Relaxed structures from a DFT study of F at the coincidence interface of Ir(111) with β-Si3N4(0001)

They can include metastable forms and reference structures, such as a clean host or a free molecule. Learned potentials proposed many of the starting structures, and made any amorphous part.

A periodic cell (FIr125N96Si72), relaxed in r2SCAN with the first 67 atoms held:
294
Lattice="13.5935 0 0 -6.7967 11.7723 0 -0.6622 -0.2067 22.9038" pbc="T T T"
Ir -0.175 1.789 1.442
Ir 5.171 1.795 1.435
Ir 10.735 1.868 1.389
Ir 0.954 4.197 1.37
Ir -2.969 6.338 1.383
Ir -3.002 11.196 1.44
Ir -0.253 11.193 1.434
Ir 9.219 4.051 1.47
Ir 7.773 6.46 1.53
Ir -0.32 6.565 1.455
Ir 2.485 6.605 1.521
Ir 5.256 11.116 1.526
Ir -1.621 4.132 1.635
Ir 3.691 4.161 1.587
Ir 6.486 4.155 1.584
Ir -4.312 8.729 1.578
Ir 1.13 8.877 1.57
Ir 3.842 8.855 1.643
Ir -5.702 11.151 1.582
Ir 2.544 11.29 1.57
Ir 2.469 1.737 1.694
Ir 7.839 1.787 1.68
Ir 5.148 6.513 1.658
Ir 6.515 8.815 1.656
Ir -1.596 8.893 1.679
Si 2.797 -0.15 20.997
N 4.523 0.003 20.964
N 11.264 1.145 21
N 2.027 1.412 20.97
N 6.979 1.462 20.963
Si 5.244 1.575 20.997
N 0.154 5.288 21.009
N 8.917 5.367 21.014
N -2.249 8.92 20.965
N 1.953 9.21 21.017
N 6.962 9.413 21.047
Si -1.275 10.36 20.984
Si -1.239 2.528 21.108
Si 9.57 3.732 21.108
N 4.636 4.958 21.062
Si -1.589 5.54 21.111
Si 5.614 6.447 21.135
Si 2.742 7.613 21.112
Si 5.185 9.518 21.121
N -2.284 3.933 21.216
N 4.514 7.858 21.194
N 8.872 -0.081 22.366
Si 10.645 0.282 22.378
Si 7.887 1.444 22.43
Si 1.595 2.211 22.436
N 4.719 2.359 22.413
N 2.426 3.825 22.381
Si 4.23 4.003 22.446
Si 1.222 5.179 22.379
Si 8.481 6.345 22.387
N 6.786 6.453 22.375
N 2.162 6.594 22.355
N -4.546 8.063 22.375
Si -2.733 8.147 22.429
Si -5.604 9.538 22.435
Si 1.342 10.043 22.408
N -0.333 10.408 22.403
N 4.593 10.528 22.363
N -4.419 10.777 22.409
N -0.151 2.511 22.5
N 9.013 2.805 22.5
N -2.12 6.487 22.5
Ir 11.982 1.028 3.636
Ir 1.073 5.694 3.635
Ir 9.276 5.688 3.649
Ir 3.864 0.971 3.742
Ir 6.498 0.972 3.744
Ir 5.148 3.346 3.748
Ir -4.33 10.393 3.744
Ir 1.107 10.444 3.742
Ir -1.622 10.465 3.742
Ir 1.073 0.99 3.801
Ir 9.279 1.037 3.809
Ir -0.26 3.345 3.789
Ir 2.429 3.342 3.829
Ir 7.904 3.369 3.788
Ir 10.623 3.367 3.814
Ir -1.613 5.701 3.787
Ir 3.775 5.712 3.783
Ir 6.529 5.687 3.788
Ir -2.966 8.034 3.813
Ir -0.25 8.049 3.777
Ir 7.908 8.03 3.769
Ir 2.436 8.077 3.771
Ir 5.172 8.064 3.826
Ir 6.554 10.423 3.804
Ir 3.843 10.456 3.764
Ir 7.906 0.228 5.938
Ir -0.277 0.21 6.018
Ir 2.44 0.212 5.979
Ir 5.169 0.218 5.991
Ir 10.634 0.208 5.984
Ir -1.622 2.549 5.98
Ir 1.082 2.558 6.009
Ir 3.814 2.557 5.978
Ir 6.547 2.567 5.972
Ir 9.265 2.59 6.008
Ir -2.99 4.939 5.987
Ir -0.244 4.916 5.963
Ir 2.452 4.932 5.967
Ir 5.154 4.904 5.971
Ir 7.888 4.942 5.989
Ir -4.359 7.269 5.956
Ir -1.605 7.262 5.971
Ir 1.124 7.277 5.98
Ir 3.801 7.282 6.008
Ir 6.53 7.269 6.016
Ir -5.693 9.628 5.982
Ir -2.99 9.628 5.954
Ir -0.263 9.631 5.961
Ir 2.463 9.644 5.963
Ir 5.184 9.635 6.025
Ir 1.095 8.844 8.149
Ir -2.974 11.175 8.135
Ir 2.48 11.208 8.146
Ir -0.192 11.252 8.145
Ir 2.474 1.753 8.232
Ir 5.191 1.785 8.177
Ir 7.915 1.797 8.19
Ir 10.649 1.8 8.22
Ir 1.096 4.147 8.192
Ir 3.8 4.136 8.175
Ir 6.541 4.134 8.183
Ir -1.605 4.159 8.161
Ir 9.263 4.165 8.226
Ir -3.047 6.539 8.199
Ir -0.241 6.502 8.165
Ir 5.158 6.463 8.184
Ir -4.345 8.832 8.23
Ir -1.617 8.816 8.159
Ir 3.794 8.836 8.19
Ir 6.519 8.846 8.228
Ir -5.713 11.221 8.221
Ir -0.272 1.768 8.262
Ir 2.424 6.483 8.334
Ir 7.907 6.524 8.262
Ir 5.174 11.172 8.323
Ir -1.674 5.832 10.247
Ir -1.478 10.42 10.188
Ir 9.297 1.005 10.329
Ir 2.458 3.335 10.332
Ir -0.254 8.035 10.339
Ir 5.089 7.993 10.332
Ir 1.176 10.4 10.343
Ir -4.346 10.463 10.342
Ir 3.928 0.91 10.396
Ir 6.716 0.979 10.444
Ir -0.233 3.27 10.427
Ir 5.215 3.285 10.407
Ir 7.947 3.363 10.42
Ir 10.684 3.432 10.416
Ir 6.532 5.687 10.387
Ir 11.902 0.943 10.486
Ir 1.169 1.054 10.502
Ir 3.817 5.551 10.472
Ir 9.213 5.812 10.511
Ir 7.849 8.115 10.499
Ir 6.577 10.424 10.504
Ir 0.989 5.613 10.554
Ir 2.368 8.006 10.608
Ir -2.942 8.218 10.618
Ir 3.798 10.358 10.671
N 2.175 9.662 11.946
F -0.086 8.064 12.324
Si 5.166 1.84 12.415
N 7.007 9.311 12.364
Si 5.242 9.52 12.448
N 4.31 0.213 12.489
N 11.559 1.092 12.509
N 1.689 1.242 12.499
N 6.804 1.351 12.499
Si -1.19 2.576 12.504
Si 9.371 3.759 12.458
N -2.406 3.87 12.504
N 0.147 5.319 12.496
N 8.98 5.414 12.529
Si -1.573 5.524 12.497
Si 5.782 6.304 12.473
Si 3.22 6.899 12.493
N 4.779 7.819 12.467
N -2.508 9.001 12.506
Si -1.468 10.398 12.459
Si -4.216 11.552 12.459
N 4.253 5.4 12.642
Si 1.513 10.209 13.629
N 9.057 0.038 13.678
Si 10.842 0.209 13.782
Si 7.945 1.415 13.778
Si 1.456 2.299 13.823
N 2.201 3.908 13.77
Si -2.845 8.028 13.849
Si -5.597 9.287 13.822
N -0.275 10.381 13.758
N 4.708 2.641 13.881
N 8.942 2.868 13.879
Si 3.907 4.19 13.887
Si 1.149 5.329 13.857
Si 8.374 6.244 13.884
N -2.101 6.422 13.895
N 2.231 6.737 13.892
N -4.594 7.857 13.853
N 4.749 10.357 13.883
N -4.599 10.699 13.916
N -0.247 2.608 13.953
N 6.623 6.314 13.954
N 1.982 9.31 15.13
N 4.499 0.025 15.217
N 4.497 7.852 15.247
Si -1.246 10.344 15.241
N 11.307 1.05 15.274
N 6.982 1.45 15.265
N 1.992 1.451 15.278
Si 5.222 1.664 15.266
Si -1.272 2.507 15.332
Si 9.512 3.738 15.306
N -2.319 3.932 15.294
N 4.478 5.004 15.335
N 0.176 5.392 15.314
N 8.825 5.36 15.331
Si -1.592 5.557 15.321
Si 5.547 6.411 15.334
Si 2.716 7.689 15.254
N -2.278 8.895 15.284
N 6.985 9.284 15.279
Si 5.231 9.472 15.302
Si -4.072 11.606 15.292
Si 1.52 10.158 16.63
N 9.035 0.005 16.666
Si 10.8 0.191 16.702
Si 7.986 1.44 16.692
Si 1.509 2.323 16.714
N 4.742 2.515 16.72
N 9.021 2.883 16.748
N 2.231 3.949 16.727
Si 1.189 5.392 16.727
Si 8.316 6.234 16.745
N 2.208 6.852 16.715
N -4.558 7.857 16.737
Si -2.792 8.046 16.719
Si -5.607 9.288 16.719
N -0.245 10.323 16.672
N 4.734 10.341 16.736
N -4.579 10.742 16.724
N -0.261 2.485 16.76
Si 3.997 4.129 16.754
N -2.065 6.424 16.76
N 6.543 6.408 16.766
N 4.51 0.008 18.117
N 11.314 1.044 18.149
N 2.001 1.449 18.148
N 7.004 1.458 18.139
Si 5.231 1.631 18.144
N -2.27 8.895 18.148
N 2.006 9.295 18.103
Si -1.237 10.344 18.122
Si -4.056 11.597 18.148
Si -1.251 2.493 18.197
Si 9.536 3.745 18.189
N -2.292 3.931 18.216
N 4.521 4.981 18.192
N 0.2 5.398 18.168
N 8.796 5.358 18.177
Si -1.569 5.554 18.197
Si 5.553 6.43 18.209
Si 2.739 7.676 18.164
N 4.505 7.859 18.195
N 6.99 9.315 18.167
Si 5.22 9.481 18.186
N 9.047 0 19.612
Si 10.812 0.195 19.585
Si 8.009 1.447 19.57
Si 1.517 2.32 19.583
N -0.256 2.482 19.638
N 4.744 2.497 19.583
N 9.037 2.896 19.636
N 2.25 3.945 19.645
Si 4.032 4.119 19.626
Si 1.198 5.381 19.595
Si 8.317 6.231 19.606
N -2.05 6.415 19.641
N 6.558 6.432 19.635
N 2.245 6.81 19.605
N -4.562 7.86 19.639
Si -2.788 8.034 19.579
Si -5.609 9.312 19.606
Si 1.52 10.142 19.563
N -0.239 10.332 19.555
N 4.723 10.345 19.619
N -4.557 10.738 19.582

A periodic cell (FIr124N96Si72), relaxed in r2SCAN with the first 67 atoms held:
293
Lattice="13.5935 0 0 -6.7967 11.7723 0 -0.6622 -0.2067 22.9038" pbc="T T T"
Ir -0.175 1.789 1.442
Ir 5.171 1.795 1.435
Ir 10.735 1.868 1.389
Ir 0.954 4.197 1.37
Ir -2.969 6.338 1.383
Ir -3.002 11.196 1.44
Ir -0.253 11.193 1.434
Ir 9.219 4.051 1.47
Ir 7.773 6.46 1.53
Ir -0.32 6.565 1.455
Ir 2.485 6.605 1.521
Ir 5.256 11.116 1.526
Ir -1.621 4.132 1.635
Ir 3.691 4.161 1.587
Ir 6.486 4.155 1.584
Ir -4.312 8.729 1.578
Ir 1.13 8.877 1.57
Ir 3.842 8.855 1.643
Ir -5.702 11.151 1.582
Ir 2.544 11.29 1.57
Ir 2.469 1.737 1.694
Ir 7.839 1.787 1.68
Ir 5.148 6.513 1.658
Ir 6.515 8.815 1.656
Ir -1.596 8.893 1.679
Si 2.797 -0.15 20.997
N 4.523 0.003 20.964
N 11.264 1.145 21
N 2.027 1.412 20.97
N 6.979 1.462 20.963
Si 5.244 1.575 20.997
N 0.154 5.288 21.009
N 8.917 5.367 21.014
N -2.249 8.92 20.965
N 1.953 9.21 21.017
N 6.962 9.413 21.047
Si -1.275 10.36 20.984
Si -1.239 2.528 21.108
Si 9.57 3.732 21.108
N 4.636 4.958 21.062
Si -1.589 5.54 21.111
Si 5.614 6.447 21.135
Si 2.742 7.613 21.112
Si 5.185 9.518 21.121
N -2.284 3.933 21.216
N 4.514 7.858 21.194
N 8.872 -0.081 22.366
Si 10.645 0.282 22.378
Si 7.887 1.444 22.43
Si 1.595 2.211 22.436
N 4.719 2.359 22.413
N 2.426 3.825 22.381
Si 4.23 4.003 22.446
Si 1.222 5.179 22.379
Si 8.481 6.345 22.387
N 6.786 6.453 22.375
N 2.162 6.594 22.355
N -4.546 8.063 22.375
Si -2.733 8.147 22.429
Si -5.604 9.538 22.435
Si 1.342 10.043 22.408
N -0.333 10.408 22.403
N 4.593 10.528 22.363
N -4.419 10.777 22.409
N -0.151 2.511 22.5
N 9.013 2.805 22.5
N -2.12 6.487 22.5
Ir 11.977 1.034 3.648
Ir 1.069 5.694 3.632
Ir 9.275 5.689 3.648
Ir 3.861 0.971 3.74
Ir 6.495 0.971 3.743
Ir 5.146 3.345 3.746
Ir -4.331 10.391 3.743
Ir 1.105 10.443 3.738
Ir -1.625 10.463 3.744
Ir 1.07 0.991 3.795
Ir 9.276 1.037 3.803
Ir -0.264 3.349 3.794
Ir 2.424 3.343 3.83
Ir 7.904 3.37 3.79
Ir 10.62 3.372 3.817
Ir -1.618 5.699 3.801
Ir 3.771 5.709 3.783
Ir 6.527 5.686 3.788
Ir -2.969 8.029 3.814
Ir -0.257 8.045 3.78
Ir 7.915 8.021 3.787
Ir 2.424 8.068 3.787
Ir 5.167 8.064 3.817
Ir 6.548 10.423 3.799
Ir 3.839 10.453 3.758
Ir 7.905 0.226 5.933
Ir -0.282 0.211 6.009
Ir 2.434 0.212 5.972
Ir 5.165 0.218 5.989
Ir 10.628 0.201 5.972
Ir -1.628 2.549 5.991
Ir 1.075 2.562 6.009
Ir 3.809 2.56 5.974
Ir 6.545 2.569 5.969
Ir 9.266 2.591 6.007
Ir -2.986 4.943 6.017
Ir -0.255 4.92 5.981
Ir 2.442 4.934 5.972
Ir 5.149 4.905 5.97
Ir 7.89 4.942 5.995
Ir -4.355 7.265 5.983
Ir -1.616 7.251 5.991
Ir 1.104 7.267 6.003
Ir 3.795 7.283 6.005
Ir 6.517 7.269 6.008
Ir -5.702 9.632 5.973
Ir -2.993 9.624 5.959
Ir -0.273 9.627 5.963
Ir 2.453 9.642 5.968
Ir 5.179 9.632 6.017
Ir 1.093 8.85 8.134
Ir -2.978 11.185 8.127
Ir 2.479 11.206 8.141
Ir -0.186 11.267 8.133
Ir 2.477 1.754 8.221
Ir 5.19 1.787 8.172
Ir 7.913 1.803 8.181
Ir 10.644 1.793 8.222
Ir 3.798 4.137 8.172
Ir 6.538 4.131 8.177
Ir -1.608 4.17 8.193
Ir 1.083 4.161 8.208
Ir 9.273 4.17 8.244
Ir -0.293 6.469 8.239
Ir 5.15 6.467 8.179
Ir -4.346 8.823 8.228
Ir -1.637 8.799 8.157
Ir 3.789 8.837 8.188
Ir 6.519 8.845 8.216
Ir -5.715 11.22 8.212
Ir -0.268 1.757 8.256
Ir -3.003 6.514 8.296
Ir 2.421 6.495 8.344
Ir 7.897 6.519 8.253
Ir 5.171 11.174 8.315
Ir -1.467 10.44 10.173
Ir 9.291 0.985 10.33
Ir 2.466 3.322 10.329
Ir 5.079 7.998 10.325
Ir -0.243 8.095 10.277
Ir -4.363 10.464 10.34
Ir 3.923 0.919 10.396
Ir 6.707 0.993 10.436
Ir -0.217 3.257 10.402
Ir 5.212 3.283 10.409
Ir 7.945 3.349 10.434
Ir 10.691 3.392 10.36
Ir 6.507 5.687 10.387
Ir 1.162 10.4 10.356
Ir 11.9 0.935 10.486
Ir 1.177 1.05 10.483
Ir 1.001 5.625 10.473
Ir 3.806 5.553 10.477
Ir 9.117 5.768 10.472
Ir 7.85 8.116 10.477
Ir 6.57 10.421 10.494
Ir -2.98 8.334 10.557
Ir 2.321 7.998 10.653
Ir 3.794 10.352 10.662
F -2.001 6.236 11.247
N 2.167 9.661 11.967
Si 5.167 1.832 12.414
Si 9.374 3.774 12.418
N -2.38 3.908 12.422
N 0.126 5.433 12.445
N 7.008 9.319 12.365
Si 5.246 9.528 12.442
Si -1.427 10.389 12.437
Si -4.209 11.553 12.448
N 4.32 0.197 12.489
N 11.559 1.109 12.509
N 1.69 1.236 12.494
N 6.803 1.341 12.505
Si -1.176 2.581 12.476
N 9.01 5.441 12.503
Si 5.784 6.311 12.47
Si 3.229 6.91 12.501
N 4.783 7.826 12.465
N -2.324 8.89 12.473
N 4.253 5.409 12.647
Si -1.56 5.487 12.579
Si 1.548 10.226 13.638
N 9.071 0.056 13.681
N 2.186 3.922 13.741
N -0.244 10.329 13.746
Si 10.855 0.22 13.781
Si 7.957 1.433 13.766
Si 1.457 2.302 13.809
Si 1.13 5.345 13.826
N -4.568 7.871 13.83
Si -5.588 9.293 13.812
N -0.246 2.629 13.938
N 4.699 2.64 13.877
N 8.963 2.886 13.855
Si 3.9 4.193 13.88
N 6.638 6.322 13.946
Si 8.39 6.255 13.866
N -2.093 6.408 13.93
N 2.219 6.752 13.888
Si -2.82 8.024 13.85
N 4.753 10.364 13.879
N -4.566 10.688 13.906
N 2.005 9.319 15.136
N 4.521 0.022 15.209
N 4.505 7.851 15.24
Si -1.228 10.338 15.235
N 11.32 1.054 15.273
N 1.998 1.451 15.267
N 6.995 1.462 15.256
Si 5.233 1.667 15.259
Si -1.263 2.51 15.325
Si 9.519 3.745 15.292
N -2.312 3.932 15.29
N 4.481 5.005 15.329
N 0.18 5.395 15.305
N 8.837 5.371 15.318
Si 5.556 6.41 15.327
Si 2.724 7.692 15.255
N -2.264 8.892 15.281
N 6.995 9.288 15.271
Si 5.238 9.475 15.296
Si -4.054 11.606 15.283
Si -1.586 5.551 15.353
Si 1.533 10.163 16.634
N 9.044 0.01 16.665
Si 10.809 0.193 16.7
Si 7.995 1.446 16.688
Si 1.516 2.321 16.707
N 4.75 2.515 16.715
N 9.027 2.891 16.737
N 2.238 3.948 16.716
Si 4.004 4.129 16.749
Si 1.198 5.391 16.719
Si 8.323 6.236 16.737
N 2.213 6.853 16.713
N -4.552 7.861 16.728
Si -2.787 8.049 16.721
Si -5.6 9.293 16.713
N -0.234 10.323 16.669
N 4.743 10.342 16.731
N -4.568 10.745 16.716
N -0.254 2.489 16.754
N -2.06 6.427 16.775
N 6.549 6.406 16.761
N 4.516 0.01 18.113
N 11.321 1.045 18.148
N 2.005 1.45 18.143
N 7.01 1.461 18.134
Si 5.237 1.633 18.141
N -2.266 8.898 18.147
N 2.012 9.296 18.105
Si -1.231 10.347 18.12
Si -4.051 11.598 18.145
Si -1.245 2.494 18.194
Si 9.54 3.747 18.185
N -2.286 3.932 18.214
N 4.526 4.981 18.188
N 0.206 5.396 18.163
N 8.8 5.361 18.172
Si -1.563 5.554 18.206
Si 5.558 6.43 18.205
Si 2.744 7.677 18.165
N 4.51 7.859 18.191
N 6.997 9.317 18.161
Si 5.226 9.482 18.183
N 9.05 0.001 19.61
Si 10.815 0.196 19.585
Si 8.011 1.448 19.569
Si 1.52 2.32 19.581
N -0.253 2.482 19.637
N 4.747 2.497 19.58
N 9.039 2.898 19.631
N 2.253 3.944 19.641
Si 4.036 4.12 19.624
Si 1.201 5.38 19.595
Si 8.319 6.231 19.604
N -2.047 6.417 19.643
N 6.559 6.431 19.633
N 2.248 6.81 19.603
N -4.559 7.86 19.635
Si -2.786 8.036 19.579
Si -5.607 9.314 19.605
Si 1.523 10.143 19.565
N -0.237 10.333 19.555
N 4.727 10.345 19.616
N -4.555 10.739 19.578

A periodic cell (FIr124N96Si72), relaxed in r2SCAN with the first 67 atoms held:
293
Lattice="13.5935 0 0 -6.7967 11.7723 0 -0.6622 -0.2067 22.9038" pbc="T T T"
Ir -0.175 1.789 1.442
Ir 5.171 1.795 1.435
Ir 10.735 1.868 1.389
Ir 0.954 4.197 1.37
Ir -2.969 6.338 1.383
Ir -3.002 11.196 1.44
Ir -0.253 11.193 1.434
Ir 9.219 4.051 1.47
Ir 7.773 6.46 1.53
Ir -0.32 6.565 1.455
Ir 2.485 6.605 1.521
Ir 5.256 11.116 1.526
Ir -1.621 4.132 1.635
Ir 3.691 4.161 1.587
Ir 6.486 4.155 1.584
Ir -4.312 8.729 1.578
Ir 1.13 8.877 1.57
Ir 3.842 8.855 1.643
Ir -5.702 11.151 1.582
Ir 2.544 11.29 1.57
Ir 2.469 1.737 1.694
Ir 7.839 1.787 1.68
Ir 5.148 6.513 1.658
Ir 6.515 8.815 1.656
Ir -1.596 8.893 1.679
Si 2.797 -0.15 20.997
N 4.523 0.003 20.964
N 11.264 1.145 21
N 2.027 1.412 20.97
N 6.979 1.462 20.963
Si 5.244 1.575 20.997
N 0.154 5.288 21.009
N 8.917 5.367 21.014
N -2.249 8.92 20.965
N 1.953 9.21 21.017
N 6.962 9.413 21.047
Si -1.275 10.36 20.984
Si -1.239 2.528 21.108
Si 9.57 3.732 21.108
N 4.636 4.958 21.062
Si -1.589 5.54 21.111
Si 5.614 6.447 21.135
Si 2.742 7.613 21.112
Si 5.185 9.518 21.121
N -2.284 3.933 21.216
N 4.514 7.858 21.194
N 8.872 -0.081 22.366
Si 10.645 0.282 22.378
Si 7.887 1.444 22.43
Si 1.595 2.211 22.436
N 4.719 2.359 22.413
N 2.426 3.825 22.381
Si 4.23 4.003 22.446
Si 1.222 5.179 22.379
Si 8.481 6.345 22.387
N 6.786 6.453 22.375
N 2.162 6.594 22.355
N -4.546 8.063 22.375
Si -2.733 8.147 22.429
Si -5.604 9.538 22.435
Si 1.342 10.043 22.408
N -0.333 10.408 22.403
N 4.593 10.528 22.363
N -4.419 10.777 22.409
N -0.151 2.511 22.5
N 9.013 2.805 22.5
N -2.12 6.487 22.5
Ir 11.981 1.029 3.635
Ir 1.072 5.694 3.632
Ir 3.861 0.974 3.742
Ir 6.496 0.973 3.742
Ir 5.147 3.347 3.744
Ir 9.278 5.686 3.655
Ir -4.332 10.394 3.74
Ir 1.107 10.445 3.738
Ir -1.625 10.468 3.739
Ir 1.071 0.996 3.796
Ir 9.28 1.036 3.809
Ir -0.261 3.345 3.801
Ir 2.425 3.344 3.836
Ir 7.903 3.369 3.784
Ir 10.625 3.364 3.812
Ir -1.613 5.694 3.789
Ir 3.768 5.707 3.793
Ir 6.526 5.69 3.783
Ir -2.97 8.036 3.806
Ir -0.251 8.047 3.773
Ir 7.905 8.027 3.766
Ir 2.434 8.076 3.77
Ir 5.168 8.063 3.822
Ir 6.547 10.434 3.816
Ir 3.838 10.456 3.763
Ir 7.907 0.228 5.936
Ir -4.364 7.271 5.949
Ir -0.264 9.632 5.948
Ir -0.28 0.209 6.016
Ir 2.434 0.213 5.969
Ir 5.166 0.221 5.988
Ir 10.634 0.208 5.988
Ir -1.619 2.553 5.993
Ir 1.075 2.563 6.03
Ir 3.81 2.561 5.978
Ir 6.546 2.568 5.97
Ir 9.265 2.592 6.004
Ir -2.995 4.938 5.985
Ir -0.246 4.919 5.973
Ir 2.439 4.926 5.99
Ir 5.153 4.902 5.972
Ir 7.881 4.941 5.981
Ir -1.607 7.258 5.96
Ir 1.121 7.273 5.979
Ir 3.798 7.28 6.008
Ir 6.525 7.268 6.015
Ir -5.696 9.623 5.968
Ir -2.992 9.628 5.955
Ir 2.456 9.638 5.968
Ir 5.179 9.628 6.018
Ir -1.625 8.829 8.117
Ir 1.092 8.84 8.142
Ir -2.977 11.187 8.126
Ir 2.476 11.204 8.148
Ir -0.189 11.254 8.138
Ir 2.46 1.759 8.233
Ir 5.194 1.787 8.171
Ir 7.917 1.8 8.181
Ir 10.665 1.805 8.242
Ir -1.591 4.149 8.176
Ir 3.804 4.137 8.178
Ir 6.545 4.14 8.178
Ir 9.268 4.168 8.226
Ir -0.238 6.473 8.161
Ir 5.151 6.465 8.182
Ir -3.06 6.551 8.18
Ir -4.353 8.839 8.224
Ir 3.795 8.837 8.189
Ir 6.518 8.852 8.22
Ir -5.719 11.222 8.211
Ir -0.271 1.786 8.305
Ir 1.069 4.129 8.284
Ir 2.426 6.483 8.346
Ir 7.905 6.523 8.257
Ir 5.173 11.168 8.316
Ir -1.701 5.861 10.226
Ir -1.481 10.421 10.168
Ir 9.283 0.999 10.325
Ir 2.532 3.302 10.318
Ir -0.302 8.049 10.296
Ir 5.079 7.99 10.328
Ir -4.354 10.475 10.345
Ir 3.941 0.915 10.401
Ir 1.197 1.02 10.439
Ir 6.718 0.976 10.441
Ir 5.237 3.288 10.411
Ir 7.952 3.364 10.42
Ir 10.691 3.421 10.367
Ir 6.533 5.694 10.38
Ir 1.155 10.393 10.359
Ir 11.856 0.912 10.454
Ir 0.952 5.641 10.538
Ir 3.804 5.551 10.484
Ir 9.218 5.813 10.507
Ir 7.836 8.114 10.491
Ir 6.579 10.438 10.503
Ir -2.948 8.241 10.566
Ir 2.305 7.985 10.661
Ir 3.77 10.321 10.671
F -0.097 3.006 11.532
N 2.161 9.654 11.966
Si 5.184 1.837 12.414
Si 9.422 3.763 12.44
N -2.342 3.865 12.449
N 7.022 9.31 12.356
Si 5.256 9.521 12.438
Si -1.428 10.392 12.437
N 4.329 0.205 12.492
N 11.623 1.078 12.495
N 1.69 1.256 12.472
N 6.82 1.343 12.504
N 9.015 5.412 12.525
Si -1.541 5.534 12.464
N 0.185 5.451 12.476
Si 5.8 6.304 12.469
Si 3.244 6.901 12.507
N 4.795 7.819 12.466
N -2.329 8.905 12.482
Si -4.203 11.57 12.458
Si -1.197 2.569 12.616
N 4.268 5.401 12.647
Si 1.555 10.225 13.641
N 9.091 0.052 13.675
N -0.237 10.332 13.743
Si 10.88 0.214 13.78
Si 7.973 1.427 13.769
Si 1.465 2.294 13.822
N 2.204 3.91 13.756
N -4.559 7.864 13.827
Si -2.808 8.012 13.839
Si -5.575 9.288 13.811
N 4.718 2.637 13.879
N 8.982 2.874 13.865
Si 3.916 4.187 13.884
Si 1.165 5.344 13.851
Si 8.4 6.246 13.873
N 6.647 6.318 13.95
N -2.079 6.403 13.886
N 2.252 6.747 13.904
N 4.77 10.358 13.878
N -4.567 10.696 13.907
N -0.236 2.607 14.024
N 2.013 9.317 15.139
N 4.529 0.017 15.21
N 4.519 7.851 15.247
Si -1.222 10.33 15.233
N 11.326 1.046 15.283
N 2.013 1.446 15.277
N 7.006 1.455 15.257
Si 5.243 1.661 15.261
Si 9.528 3.741 15.303
N -2.305 3.926 15.306
N 4.492 5.002 15.332
N 0.192 5.394 15.309
N 8.842 5.364 15.326
Si -1.576 5.548 15.318
Si 5.566 6.408 15.33
Si 2.741 7.693 15.264
N -2.257 8.885 15.276
N 7.007 9.285 15.27
Si 5.252 9.472 15.298
Si -4.045 11.601 15.289
Si -1.26 2.503 15.383
Si 1.536 10.158 16.637
N 9.047 0.005 16.669
Si 10.811 0.185 16.706
Si 8 1.441 16.692
Si 1.526 2.318 16.717
N 4.757 2.511 16.715
N 9.031 2.885 16.744
N 2.244 3.946 16.721
Si 1.202 5.391 16.725
Si 8.329 6.233 16.742
N 2.222 6.852 16.719
N -4.545 7.856 16.729
Si -2.778 8.041 16.714
Si -5.592 9.288 16.715
N -0.23 10.317 16.669
N 4.75 10.338 16.733
N -4.56 10.739 16.72
N -0.245 2.481 16.793
Si 4.011 4.126 16.75
N -2.053 6.42 16.755
N 6.556 6.404 16.765
N 4.521 0.006 18.114
N 7.013 1.457 18.136
Si 5.24 1.63 18.142
N -2.261 8.892 18.144
N 2.016 9.294 18.108
Si -1.228 10.342 18.118
Si -4.045 11.594 18.148
N 11.32 1.042 18.153
N 2.015 1.447 18.151
Si -1.244 2.49 18.215
Si 9.543 3.745 18.19
N -2.284 3.928 18.221
N 4.53 4.979 18.189
N 0.208 5.396 18.165
N 8.804 5.358 18.176
Si -1.561 5.552 18.195
Si 5.562 6.428 18.206
Si 2.749 7.675 18.169
N 4.514 7.857 18.195
N 7.001 9.314 18.162
Si 5.23 9.479 18.185
N 9.05 -0.001 19.613
Si 10.814 0.192 19.588
Si 8.012 1.446 19.571
Si 1.523 2.319 19.584
N -0.249 2.48 19.648
N 4.749 2.496 19.58
N 9.04 2.896 19.635
N 2.255 3.944 19.643
Si 4.037 4.119 19.624
Si 1.202 5.38 19.596
Si 8.321 6.23 19.605
N -2.046 6.415 19.638
N 6.562 6.431 19.635
N 2.249 6.809 19.606
N -4.557 7.859 19.636
Si -2.783 8.033 19.577
Si -5.605 9.312 19.606
Si 1.523 10.141 19.566
N -0.236 10.331 19.555
N 4.728 10.344 19.616
N -4.552 10.736 19.58
